Relaxed structures: amorphous SiO2/HfO2 with an oxide layer of 50% P and 50% Sc

Each slab has the added oxide between SiO2 below and HfO2 above. Learned potentials melted, quenched and relaxed it. DFT then relaxed only its middle, for up to 12 steps.

A slab (Hf24O112P4Sc4Si24), relaxed in r2SCAN:
168
Lattice="10.5 0 0 0 10.5 0 0 0 30" pbc="T T F"
O 3.696 0.195 5.461
O 1.957 2.213 5.499
O 0.95 10.071 5.548
O 6.264 9.827 5.662
O 7.103 7.134 5.835
O 8.821 9.131 5.845
Si 2.177 0.62 5.922
O 6.562 4.452 5.929
O 9.173 5.46 5.925
O 1.336 4.87 6.016
O 0.394 7.495 6.176
Si 5.102 0.3 6.318
O 3.919 3.954 6.274
Si 7.304 8.705 6.29
Si 10.387 9.056 6.332
O 5.554 1.892 6.438
Si 2.313 3.588 6.365
Si 7.601 5.665 6.372
Si 0.138 5.901 6.526
Si 5.445 3.518 6.732
O 2.238 0.575 7.53
O 4.855 10.169 7.802
O 2.057 3.175 7.913
O 6.982 8.707 7.903
O 10.259 9.547 7.875
O 7.612 5.646 7.994
O 0.058 5.784 8.141
O 5.776 3.847 8.322
Si 1.889 1.726 8.598
O 4.657 7.613 8.707
Si 5.565 8.991 8.668
O 0.335 1.472 8.994
Si 6.919 4.729 9.126
O 2.089 7.023 9.14
Si 10.296 10.442 9.204
Si 0.819 6.076 9.517
O 2.923 1.598 9.807
Si 3.585 7.004 9.787
O 8.017 3.793 9.875
O 8.877 0.127 9.967
O 1.337 4.707 10.248
O 6.283 5.715 10.211
O 5.762 9.554 10.163
O 0.857 9.755 10.244
O 3.785 5.45 10.276
O 10.36 6.837 10.608
Si 2.644 4.754 11.223
O 3.513 7.882 11.173
Si 3.179 1.671 11.394
Si 8.734 0.599 11.527
Si 8.414 3.672 11.459
Si 5.734 10.281 11.606
O 4.649 1.006 11.676
O 8.885 2.19 11.762
O 3.077 3.279 11.769
Si 6.688 5.79 11.765
O 7.98 6.772 11.825
Si 0.99 10.03 11.843
O 9.6 4.691 11.887
Si 9.529 6.305 11.892
O 7.228 0.275 11.972
O 2.041 0.751 12.115
O 7.099 4.283 12.25
O 9.969 10.393 12.342
O 2.3 5.913 12.37
Si 2.65 7.508 12.53
O 5.488 6.452 12.573
O 1.526 8.68 12.585
O 5.431 9.191 12.749
O 10.027 6.94 13.286
Si 5.291 7.778 13.479
O 3.667 7.708 13.861
O 0.815 2.703 14.457
O 1.427 7.07 14.797
P 10.415 7.161 14.77
O 6.206 7.619 14.755
O 9.947 8.566 15.184
O 9.768 6.064 15.616
P 1.286 2.342 15.788
O 2.863 2.917 15.981
O 1.314 0.813 16.115
O 3.227 5.459 16.104
Sc 2.959 7.441 16.079
O 6.827 10.427 16.065
Sc 6.513 8.447 16.43
Sc 0.193 9.745 16.63
P 3.418 4.142 16.792
O 0.656 3.016 17.013
O 4.866 3.814 17.124
O 4.643 8.161 17.139
O 1.484 8.378 17.136
P 6.738 0.743 17.344
O 8.128 7.642 17.292
O 7.773 1.858 17.426
Sc 8.983 5.806 17.432
O 5.305 1.194 17.667
O 2.758 4.169 18.231
O 7.419 4.923 18.505
O 7.031 10.158 18.507
O 10.058 9.523 18.674
O 9.951 4.354 18.788
Hf 4.638 2.753 18.92
O 2.912 6.872 18.941
O 2.858 1.744 18.982
O 9.987 1.75 19.023
Hf 1.133 2.942 19.044
O 9.977 6.922 18.952
O 2.916 9.437 19.065
Hf 8.335 3.028 19.199
O 6.451 7.418 19.243
Hf 1.26 8.249 19.244
Hf 4.533 8.181 19.196
Hf 8.328 8.294 19.247
O 6.474 2.376 19.596
O 4.796 4.522 20.067
Hf 6.624 5.636 20.313
O 4.954 9.75 20.43
Hf 2.953 0.365 20.492
Hf 9.994 0.357 20.488
Hf 6.524 0.527 20.522
O 1.351 4.398 20.492
Hf 10.031 5.542 20.516
Hf 3.045 5.575 20.463
O 1.14 9.652 20.737
O 8.227 9.722 20.682
O 8.27 4.413 20.805
O 1.22 1.697 20.908
O 4.593 1.688 20.922
O 8.364 1.72 20.946
O 1.233 6.924 20.915
O 4.616 6.934 20.931
O 8.336 6.954 20.879
O 2.987 0.543 22.586
O 6.492 0.543 22.586
O 9.99 0.542 22.587
O 2.995 5.794 22.586
O 6.496 5.793 22.583
O 9.992 5.792 22.585
O 2.996 3.07 22.786
O 6.497 3.071 22.783
O 9.995 3.071 22.784
O 2.995 8.322 22.78
O 6.493 8.321 22.778
O 9.995 8.32 22.78
Hf 1.244 1.959 23.072
Hf 4.747 1.96 23.07
Hf 8.245 1.958 23.072
Hf 1.245 7.209 23.067
Hf 4.744 7.209 23.066
Hf 8.244 7.209 23.065
Hf 2.996 4.545 24.172
Hf 6.497 4.548 24.17
Hf 9.995 4.545 24.172
Hf 2.993 9.796 24.171
Hf 6.493 9.793 24.169
Hf 9.993 9.795 24.171
O 1.242 0.59 24.544
O 4.741 0.591 24.542
O 8.243 0.591 24.547
O 1.245 5.84 24.541
O 4.747 5.841 24.54
O 8.244 5.844 24.543
O 1.244 3.398 24.6
O 4.748 3.401 24.597
O 8.245 3.402 24.597
O 1.243 8.649 24.593
O 4.744 8.649 24.593
O 8.242 8.65 24.59

A slab (Hf24O112P4Sc4Si24), relaxed in r2SCAN:
168
Lattice="10.5 0 0 0 10.5 0 0 0 30" pbc="T T F"
O 8.274 3.358 5.39
O 6.327 1.685 5.471
O 5.627 4.313 5.705
O 10.084 5.055 5.799
O 4.597 10.316 5.831
O 1.891 0.118 5.93
Si 6.782 3.162 5.962
O 0.167 2.249 6.105
Si 9.652 3.538 6.246
O 9.786 10.264 6.231
O 1.067 7.062 6.252
O 9.02 7.674 6.271
O 7.184 9.766 6.334
Si 5.993 0.391 6.399
O 3.303 5.57 6.547
O 3.271 8.268 6.471
Si 0.534 0.724 6.634
Si 10.114 6.482 6.61
Si 3.222 9.884 6.552
Si 8.67 9.215 6.762
Si 4.653 4.762 6.971
Si 2.508 6.942 6.964
O 6.888 3.154 7.59
O 4.352 3.371 7.808
O 9.363 3.619 7.829
O 5.704 0.952 7.923
O 5.41 5.811 7.937
O 3.261 10.345 8.104
O 9.987 6.098 8.202
O 0.81 0.624 8.263
Si 5.638 2.513 8.396
O 8.748 9.251 8.384
O 2.224 7.022 8.556
Si 9.175 4.836 8.868
O 6.569 7.898 8.881
O 7.698 5.417 9.132
Si 6.348 6.304 9.137
Si 2.168 0.381 9.153
Si 7.831 8.669 9.564
O 2.382 1.797 9.953
O 5.726 2.711 9.997
Si 2.073 6.925 10.117
O 9.912 4.248 10.16
O 8.687 7.541 10.36
O 2.301 9.829 10.385
O 1.867 5.386 10.531
O 7.281 9.859 10.536
O 5.764 6.155 10.646
O 3.454 7.569 10.636
O 0.771 7.747 10.67
Si 0.57 4.672 11.201
Si 3.333 9.026 11.337
Si 9.912 7.312 11.415
O 4.801 9.721 11.457
Si 2.312 2.168 11.565
Si 5.423 2.756 11.609
Si 6.295 10.246 11.762
O 3.844 2.655 11.913
O 1.213 3.369 11.874
O 10.248 5.834 12.036
O 6.188 1.345 12.151
Si 5.814 5.84 12.232
O 5.94 4.181 12.279
O 1.812 0.97 12.481
O 9.341 8.232 12.608
O 2.813 8.582 12.811
O 7.074 6.729 12.914
O 4.504 6.416 13.019
O 6.978 9.451 13.088
Si 7.908 8.064 13.343
O 8.976 0.959 13.514
Sc 0.346 0.772 13.81
Si 3.585 7.544 13.807
O 4.644 8.584 14.521
Sc 7.473 0.687 14.627
O 0.163 9.456 14.795
O 6.685 2.499 14.949
O 2.631 6.927 14.902
O 8.448 8.081 14.904
O 0.8 2.285 15.039
P 9.484 9.057 15.655
O 5.769 10.389 15.766
O 1.062 4.689 15.859
P 5.071 9.075 15.938
O 6.58 4.738 16.039
O 8.631 10.236 16.093
P 1.071 3.197 16.203
P 6.354 3.209 16.232
O 6.076 7.969 16.42
Sc 2.155 6.185 16.631
O 4.94 2.979 16.751
O 2.431 2.859 16.85
O 10.057 8.254 16.863
O 3.858 9.02 16.89
O 3.922 5.497 17.14
O 10.498 2.961 17.307
Hf 5.915 6.162 17.272
O 7.316 2.76 17.366
Hf 3.655 3.612 18.266
O 7.654 6.601 18.435
O 1.93 7.446 18.45
O 1.794 4.849 18.684
O 5.141 7.393 18.828
Hf 0.17 8.643 18.761
O 1.737 9.978 18.811
O 5.511 4.806 18.859
O 5.374 9.903 18.924
Hf 3.568 8.803 18.963
O 8.792 9.5 18.962
Hf 6.96 3.379 19.249
Hf 0.295 3.471 19.21
O 8.837 4.224 19.214
Sc 6.941 8.499 19.168
O 4.984 2.396 19.44
O 2.2 2.441 19.533
O 10.332 7.099 19.988
O 10.289 1.726 20.097
O 7.335 1.732 20.246
Hf 8.579 5.983 20.258
Hf 1.843 6.095 20.297
Hf 8.82 0.359 20.434
Hf 1.675 0.747 20.37
Hf 5.441 0.711 20.374
Hf 5.181 6.127 20.47
O 3.425 7.436 20.581
O 3.535 10.268 20.723
O 3.53 4.847 20.783
O 6.995 7.23 20.757
O 0.238 4.724 20.877
O 6.952 4.672 20.91
O 0.111 9.811 20.851
O 7.028 9.865 20.905
O 1.795 0.624 22.51
O 5.296 0.628 22.512
O 8.787 0.628 22.512
O 1.795 5.875 22.515
O 5.297 5.879 22.516
O 8.788 5.88 22.517
O 1.799 3.349 22.706
O 5.3 3.351 22.712
O 8.798 3.352 22.709
O 1.798 8.598 22.708
O 5.298 8.601 22.712
O 8.797 8.601 22.71
Hf 0.049 4.464 22.998
Hf 3.549 4.464 22.997
Hf 7.048 4.469 23
Hf 0.048 9.712 22.994
Hf 3.55 9.713 22.995
Hf 7.047 9.718 22.997
Hf 1.798 1.877 24.093
Hf 5.299 1.878 24.097
Hf 8.797 1.879 24.096
Hf 1.798 7.128 24.098
Hf 5.299 7.129 24.101
Hf 8.796 7.13 24.101
O 0.046 0.583 24.463
O 3.547 0.583 24.466
O 7.046 0.584 24.473
O 0.05 3.024 24.522
O 3.548 3.024 24.523
O 7.049 3.026 24.524
O 0.047 5.834 24.469
O 3.548 5.833 24.471
O 7.046 5.835 24.479
O 0.049 8.276 24.523
O 3.547 8.276 24.525
O 7.049 8.277 24.526

A slab (Hf24O112P4Sc4Si24), relaxed in r2SCAN:
168
Lattice="10.5 0 0 0 10.5 0 0 0 30" pbc="T T F"
O 0.204 5.222 5.349
O 10.432 10.447 5.251
O 2.629 0.649 5.351
O 7.85 9.579 5.374
O 0.784 2.546 5.529
O 2.8 4.302 5.468
O 8.093 5.905 5.54
O 5.471 4.987 5.58
O 6.049 7.687 5.733
O 9.876 7.841 5.702
O 5.212 10.276 5.748
Si 1.084 0.961 5.832
Si 1.238 4.073 5.93
Si 9.383 9.387 5.944
Si 6.55 6.152 6.047
Si 9.622 6.257 6.049
O 4.524 2.376 6.064
Si 6.425 9.243 6.132
Si 4.026 0.804 6.22
Si 4.257 4.004 6.163
O 1.032 0.646 7.42
O 1.184 4.244 7.542
O 9.28 9.691 7.549
O 6.723 6.075 7.641
O 4.113 4.438 7.721
O 9.85 6.064 7.668
O 6.734 9.429 7.734
O 3.598 0.367 7.753
Si 2.177 0.593 8.542
Si 8.024 10.09 8.497
O 7.815 1.216 8.588
Si 0.467 5.274 8.562
O 5.628 2.714 8.867
O 2.207 2.046 9.201
Si 4.735 4.028 9.151
O 1.608 6.242 9.215
Si 6.44 6.428 9.198
O 5.431 7.688 9.514
Si 6.66 1.745 9.594
O 1.925 9.993 9.695
O 10.372 4.422 9.813
O 5.68 5.14 9.789
O 8.062 9.529 9.995
O 5.748 0.505 10.1
O 7.735 6.589 10.183
O 3.639 3.812 10.319
Si 2.727 2.522 10.641
Si 1.883 6.675 10.763
O 7.307 2.401 10.926
Si 4.821 7.834 11.028
O 3.429 7.006 11.089
O 0.994 7.971 11.063
Si 1.208 9.573 11.101
O 10.214 10.16 11.182
Si 0.443 4.186 11.324
Si 4.86 0.42 11.448
O 3.553 1.35 11.353
O 1.439 2.929 11.496
Si 8.715 9.678 11.47
O 4.531 9.344 11.564
O 1.281 5.521 11.745
Si 7.532 6.904 11.788
O 5.957 7.24 12.024
O 8.438 8.222 12.149
O 9.732 3.901 12.305
O 8.143 0.373 12.422
Si 7.222 1.719 12.41
O 1.96 9.964 12.443
O 5.727 1.1 12.66
O 7.861 5.631 12.735
Si 8.556 4.278 13.33
O 7.616 2.928 13.424
Sc 2.136 9.031 14.129
O 2.113 7.058 14.412
O 1.402 3.971 14.64
O 9.669 7.533 14.689
O 9.215 4.612 14.77
Sc 0.606 5.876 14.971
O 5.027 6.269 14.957
O 3.812 8.92 15.278
O 0.136 1.858 15.384
O 7.227 7.417 15.582
O 1.068 9.538 15.656
P 1.118 3.007 15.767
P 8.802 7.574 15.917
P 6.139 6.291 15.995
Hf 3.408 7.08 16.058
O 6.865 5.005 16.188
O 5.743 1.175 16.383
O 2.359 2.423 16.433
Hf 10.381 0.219 16.532
O 8.835 8.956 16.646
O 1.762 5.996 16.665
Sc 4.487 10.091 16.741
Sc 8.685 4.343 16.757
O 9.223 6.4 16.801
O 0.314 3.791 16.89
O 7.577 2.716 17.193
O 5.373 6.74 17.259
P 6.211 2.116 17.501
O 3.178 8.092 17.805
O 5.11 3.122 17.869
O 5.823 9.218 17.867
O 9.067 0.547 18.075
O 1.005 0.761 18.059
O 3.711 0.524 18.3
Hf 1.038 5.281 18.399
Hf 2.531 2.123 18.558
Hf 7.695 9.719 18.559
O 2.683 4.121 18.7
O 0.424 7.335 18.732
O 6.435 1.169 18.778
O 9.609 4.754 18.808
O 7.584 7.611 19.007
Hf 5.507 7.714 19.362
O 4.324 6.161 19.629
Hf 2.35 7.879 19.605
Hf 4.75 4.184 19.744
O 6.741 4.158 19.688
Hf 10.348 0.628 19.837
Hf 4.859 0.417 19.974
Hf 9.355 7.36 19.995
O 9.155 9.372 20.029
O 4.067 9.03 20.105
O 1.344 2.058 20.227
O 4.026 2.276 20.177
O 1.668 5.985 20.246
Hf 8.588 3.897 20.307
O 1.358 9.439 20.317
O 6.525 9.635 20.297
O 9.008 1.978 20.39
O 8.432 5.885 21.007
O 5.532 7.483 21.667
O 0.032 4.132 21.848
O 5.263 4.39 21.824
O 0.052 7.552 21.883
O 0.135 0.477 21.989
O 5.429 0.655 22.05
O 2.618 7.621 21.992
O 2.635 0.503 22.138
O 2.695 4.159 22.052
Hf 1.795 2.366 22.279
O 7.89 3.859 22.342
Hf 1.588 5.821 22.298
Hf 6.621 9.316 22.285
Hf 1.506 9.317 22.362
Hf 6.831 5.686 22.469
O 7.866 7.711 22.513
O 7.94 0.227 22.938
Hf 6.742 2.164 23.428
Hf 4.105 7.594 23.407
Hf 9.469 4.045 23.526
Hf 4.224 4.294 23.561
Hf 9.527 7.386 23.563
Hf 4.157 0.407 23.659
Hf 9.702 0.707 23.659
O 3.381 2.371 23.73
O 0.465 2.37 23.805
O 5.453 6.123 23.843
O 0.275 5.797 23.867
O 2.961 5.911 23.896
O 5.4 9.13 23.855
O 8.335 5.737 23.986
O 2.85 9.254 23.968
O 10.373 9.282 24.011
O 5.913 3.65 24.347
O 8.552 2.317 24.367
O 5.682 1.098 24.667

A slab (Hf24O112P4Sc4Si24), relaxed in r2SCAN:
168
Lattice="10.5 0 0 0 10.5 0 0 0 30" pbc="T T F"
O 8.019 7.15 5.466
O 6.321 9.27 5.571
O 5.318 6.712 5.717
O 8.17 0.663 5.921
O 4.869 4.063 5.859
Si 6.573 7.713 6.044
O 5.598 1.404 6.093
O 0.346 6.641 6.113
O 3.066 2.214 6.271
Si 6.651 0.181 6.358
O 2.818 5.676 6.364
O 0.367 1.914 6.509
Si 4.449 5.534 6.458
Si 9.285 6.987 6.504
Si 4.62 2.615 6.591
O 8.524 3.012 6.69
Si 9.27 1.555 6.786
O 1.88 10.378 6.836
Si 1.857 1.486 7.068
Si 1.638 6.504 7.115
O 9.398 8.479 7.157
O 8.886 5.684 7.387
O 2.342 7.92 7.435
O 6.735 7.722 7.664
Si 8.494 4.187 7.803
O 6.513 10.289 7.956
O 9.37 0.597 8.109
O 4.791 5.529 8.054
Si 1.972 9.331 8.07
O 4.869 2.918 8.192
Si 9.541 9.507 8.413
O 7.057 4.287 8.503
O 1.124 5.967 8.581
O 2.27 1.735 8.656
O 9.59 3.572 8.831
Si 5.484 4.293 8.848
Si 6.81 8.898 8.774
O 0.569 9.319 8.906
O 3.149 9.835 9.062
O 8.335 9.009 9.375
Si 2.69 0.691 9.766
O 5.853 9.008 10.143
Si 1.548 5.756 10.183
Si 9.916 3.751 10.425
O 5.338 4.46 10.421
O 3.942 1.338 10.493
O 2.743 4.642 10.495
O 1.446 0.392 10.723
O 0.146 5.161 10.732
O 1.923 7.107 11.005
O 0.353 2.638 11.122
O 8.438 3.8 11.142
Si 4.088 4.394 11.424
O 3.703 8.895 11.728
Si 5.298 9.231 11.707
Si 0.992 1.372 11.917
Si 3.939 1.511 12.081
Si 2.377 8.098 12.246
O 4.384 3.041 12.322
O 5.148 0.414 12.463
P 8.152 4.241 12.627
O 4.139 5.523 12.551
O 2.437 1.513 12.711
O 7.68 5.668 12.677
O 6.2 8.46 12.742
O 9.046 8.948 12.696
O 1.206 9.081 12.704
O 10.393 0.773 12.907
O 7.215 3.239 13.23
O 9.588 4.134 13.262
Si 10.309 9.684 13.326
O 1.666 4.924 13.397
Sc 7.871 7.597 13.409
O 2.752 7.301 13.627
Si 3.05 5.726 13.732
O 10.181 6.711 13.838
Sc 6.389 1.526 14
Si 0.15 5.179 13.957
O 7.878 0.635 14.499
O 10.3 9.582 14.968
O 3.641 5.08 15.108
O 5.115 0.879 15.533
O 0.132 4.809 15.505
O 8.225 7.554 15.484
O 5.6 6.499 15.649
Sc 10.227 7.683 15.597
Sc 8.983 0.854 16.099
O 5.721 3.975 16.082
P 4.853 5.235 16.104
O 8.582 2.988 16.327
O 1.696 7.1 16.311
O 0.319 1.747 16.531
O 6.434 9.434 16.457
P 5.847 0.312 16.738
Hf 10.344 3.604 17.017
Hf 6.847 7.514 16.965
O 6.971 1.299 17.117
O 4.253 5.484 17.49
P 1.264 6.376 17.547
O 10.214 6.605 17.593
Hf 7.194 3.503 17.717
O 1.517 4.838 17.678
O 2.692 1.682 17.787
O 7.06 5.626 17.817
O 9.524 10.436 17.882
O 4.989 0.143 18.03
Hf 0.932 0.921 18.32
O 8.15 8.04 18.522
O 9.021 4.336 18.57
O 5.532 7.668 18.663
O 1.694 9.655 18.734
O 5.471 3.575 18.858
O 1.891 6.788 18.879
Hf 4.133 1.964 19.007
O 0.496 2.876 19.023
Hf 5.348 5.683 19.291
O 7.814 2.341 19.396
Hf 8.92 6.34 19.355
Hf 8.899 9.637 19.633
Hf 1.929 4.544 19.814
Hf 5.133 9.357 19.831
O 2.958 2.972 20.111
O 10.14 8.035 20.101
Hf 1.757 8.407 20.147
Hf 9.346 2.924 20.241
O 7.037 10.166 20.202
O 3.899 0.441 20.311
O 10.263 0.754 20.277
O 3.61 5.538 20.319
O 7.168 5.834 20.335
O 0.03 5.303 20.364
O 3.657 8.228 20.459
O 1.822 4.3 21.965
O 5.317 4.302 21.968
O 8.827 4.304 21.968
O 1.817 9.552 21.96
O 5.327 9.553 21.961
O 8.822 9.554 21.96
O 1.826 1.58 22.148
O 5.32 1.58 22.154
O 8.823 1.58 22.154
O 1.823 6.826 22.158
O 5.322 6.828 22.156
O 8.82 6.829 22.156
Hf 0.074 0.461 22.441
Hf 3.572 0.462 22.439
Hf 7.072 0.463 22.442
Hf 7.071 5.712 22.448
Hf 0.071 5.71 22.451
Hf 3.572 5.709 22.451
Hf 1.825 3.044 23.547
Hf 5.321 3.045 23.549
Hf 8.825 3.045 23.547
Hf 1.822 8.296 23.545
Hf 5.323 8.297 23.545
Hf 8.822 8.3 23.545
O 0.076 4.338 23.925
O 3.568 4.336 23.924
O 7.072 4.339 23.919
O 0.071 9.59 23.916
O 3.57 9.586 23.907
O 7.074 9.592 23.917
O 0.076 1.895 23.967
O 3.572 1.892 23.974
O 7.072 1.898 23.97
O 0.07 7.148 23.973
O 3.574 7.146 23.977
O 7.07 7.149 23.974

A slab (Hf24O112P4Sc4Si24), relaxed in r2SCAN:
168
Lattice="10.5 0 0 0 10.5 0 0 0 30" pbc="T T F"
O 5.676 0.878 5.351
O 5.989 3.707 5.483
O 4.788 8.552 5.567
O 7.83 5.786 5.759
O 5.156 6.067 6.114
Si 5.959 2.256 6.233
O -0.001 6.681 6.206
O 2.629 6.923 6.246
Si 5.198 10.013 6.17
Si 6.423 5.077 6.259
Si 4.192 7.309 6.473
O 2.158 2.069 6.628
O 1.403 4.589 6.623
Si 8.938 6.659 6.613
O 8.448 8.192 6.607
O 8.978 0.225 6.841
O 3.774 10.405 6.839
O 7.445 2.252 6.857
Si 1.363 6.176 6.946
O 10.113 2.678 7.149
O 6.44 9.789 7.191
O 4.737 2.256 7.333
Si 1.163 3.161 7.309
Si 3.377 1.341 7.423
Si 8.029 9.513 7.399
Si 8.837 1.728 7.454
O 6.666 4.734 7.853
O 8.926 6.031 8.124
O 4.245 7.67 8.071
O 1.363 6.406 8.574
O 6.693 7.176 8.694
Si 7.486 5.762 8.807
O 2.813 1.052 8.921
O 1.645 3.34 8.865
O 8.263 9.516 9.01
O 8.643 1.626 9.061
Si 5.213 7.354 9.311
Si 2.18 2.191 9.884
Si 8.139 0.362 9.95
Si 1.292 6.053 10.197
O 4.695 6.103 10.203
O 7.783 5.135 10.267
O 5.393 8.603 10.355
O 10.205 6.066 10.513
O 6.672 0.584 10.63
O 3.323 2.839 10.832
O 0.974 1.7 10.853
O 1.599 4.651 10.998
O 2.403 6.997 11.008
O 9.218 0.51 11.13
Si 9.133 5.023 11.19
O 9.502 3.43 11.3
Si 10.024 1.879 11.566
Si 3.852 6.433 11.584
O 7.505 7.723 11.717
Si 6.001 8.33 11.846
Si 2.68 3.876 11.92
Si 6.141 0.696 12.182
O 4.586 1.007 12.388
O 3.681 5.056 12.438
O 4.808 7.401 12.489
O 8.901 5.756 12.642
O 10.044 8.27 12.692
Si 8.676 7.382 12.822
O 6.258 9.643 12.787
O 7.168 1.702 12.954
O 1.775 10.035 13.077
O 9.883 1.634 13.165
O 2.139 2.998 13.16
Hf 3.062 1.167 13.629
Si 0.732 8.947 13.643
Si 8.45 1.523 13.952
O 1.537 7.619 14.295
O 7.972 7.651 14.265
O 8.148 0.24 14.846
O 3.983 2.348 14.808
O 8.656 2.846 14.942
O 0.027 9.558 14.955
Sc 7.049 9.244 15.271
Sc 3.126 3.931 15.504
O 5.25 10.206 15.453
O 2.766 0.134 15.692
O 6.038 6.403 15.702
O 10.216 6.571 15.714
P 1.191 6.983 15.698
O 2.12 5.801 15.86
Sc 8.237 6.497 15.952
O 0.019 1.515 16.114
P 9.519 2.673 16.241
P 4.142 10.47 16.48
O 10.294 3.916 16.554
Hf 0.762 10.232 16.608
O 4.796 4.402 16.684
O 1.363 8.084 16.799
P 5.817 5.528 16.916
O 7.817 8.167 16.921
O 2.437 2.984 17.039
O 7.275 4.997 17.226
O 8.491 2.246 17.292
O 4.001 9.167 17.292
O 4.445 1.172 17.372
O 9.899 9.599 18.066
O 5.36 6.369 18.171
Sc 1.083 3.751 18.366
O 1.951 10.316 18.449
Hf 3.947 2.93 18.543
O 2.824 4.725 18.714
O 6.229 9.327 18.819
Hf 7.753 3.253 18.854
O 5.828 3.801 18.985
O 9.58 4.19 18.992
Hf 4.515 8.215 19.003
Hf 8.193 8.547 18.966
Hf 0.951 8.638 19.099
O 2.555 7.472 19.26
O 2.044 2.342 19.541
O 9.952 7.363 19.461
O 7.412 1.592 19.744
O 7.59 6.73 19.767
O 4.448 1.504 19.979
Hf 6.147 0.254 20.307
Hf 2.603 0.574 20.262
Hf 5.988 5.462 20.261
Hf 9.427 5.632 20.335
Hf 2.801 5.764 20.374
O 0.886 5.007 20.633
O 4.625 6.901 20.558
O 4.223 9.578 20.584
O 7.802 9.493 20.741
O 4.259 4.375 20.833
O 7.764 4.365 20.761
O 1.097 9.603 20.788
O 2.591 0.322 22.422
O 6.091 0.326 22.422
O 9.583 0.327 22.423
O 2.592 5.572 22.421
O 6.089 5.575 22.421
O 9.583 5.576 22.422
O 2.595 3.046 22.613
O 6.096 3.049 22.619
O 9.595 3.051 22.619
O 2.596 8.297 22.614
O 6.096 8.3 22.619
O 9.594 8.301 22.619
Hf 0.845 4.163 22.905
Hf 4.345 4.164 22.905
Hf 7.844 4.166 22.908
Hf 0.846 9.413 22.906
Hf 4.346 9.414 22.907
Hf 7.844 9.416 22.91
Hf 2.595 1.577 24.005
Hf 6.095 1.578 24.008
Hf 9.594 1.58 24.008
Hf 2.596 6.826 24.004
Hf 6.096 6.827 24.007
Hf 9.594 6.83 24.007
O 0.842 0.284 24.375
O 4.346 0.284 24.378
O 7.84 0.287 24.383
O 0.848 2.725 24.432
O 4.343 2.725 24.432
O 7.846 2.728 24.434
O 0.842 5.534 24.373
O 4.345 5.533 24.377
O 7.84 5.536 24.38
O 0.848 7.974 24.431
O 4.345 7.975 24.433
O 7.847 7.978 24.434
